Crystal record: ZnCdP8 (P-1)

ZnCdP8 was derived from CdAs4 (P21/c; itself a constructed crystal) by replacing 50% of the Cd by Zn in an ordered pattern, then replacing As by P.

PBEsol: plane-wave DFT (GPAW), gave the structure
PET-MAD-S 1.6: machine-learned potential, relaxed for itself
r2SCAN: meta-GGA DFT (VASP), at the PBEsol geometry

Computing times, on virtual CPUs of a shared Intel Xeon server
Method | k-points | One run
PBEsol (GPAW) | 6×6×4 | 3.7 min on 4 CPUs
r2SCAN (VASP) | 6×6×4 | not given
HSE06 (VASP) | 6×6×4 | not given
PET-MAD-S 1.6 | n/a | under 1 s on 1 CPU
One run is the wall time to compute the 10-atom cell from scratch, at fixed geometry with those k-points, plus any analysis of its bands, orbitals and charges, which differs between methods. HSE06 (VASP) takes its exact exchange from every second k-point along each axis.

The formation energy's elemental references include orthorhombic P.

The crystal is triclinic (P-1). Its primitive cell in extended XYZ format, in Å:
10
Lattice="5.0858 -0.0491 -0.11 -0.0512 5.0528 0.0078 -1.1106 0.018 7.3896" pbc="T T T"
P 0.438 1.004 5.587
P 3.486 4.017 1.701
P 2.998 3.614 5.523
P 0.926 1.407 1.764
P 1.827 3.075 0.636
P 2.097 1.946 6.652
P 2.597 0.546 2.872
P 1.327 4.476 4.415
Zn 0 0 0
Cd -0.581 2.535 3.699

Zn has 6 P at 2.44 to 2.80 Å; Cd has 6 P at 2.64 to 2.81 Å.

At 0 K, PET-MAD-S 1.6 finds it unstable, with imaginary vibration at the zone centre (down to 41i cm⁻¹).

Property | PBEsol | PET-MAD-S 1.6 | r2SCAN
Band gap (eV) | 0.00 | n/a | 0.22
Formation energy (eV/atom) | −0.092 | −0.138 | n/a
Volume per atom (Å³) | 18.93 | 19.46 | n/a
Bulk modulus (GPa) | n/a | 61 | n/a

It has no band gap in PBEsol.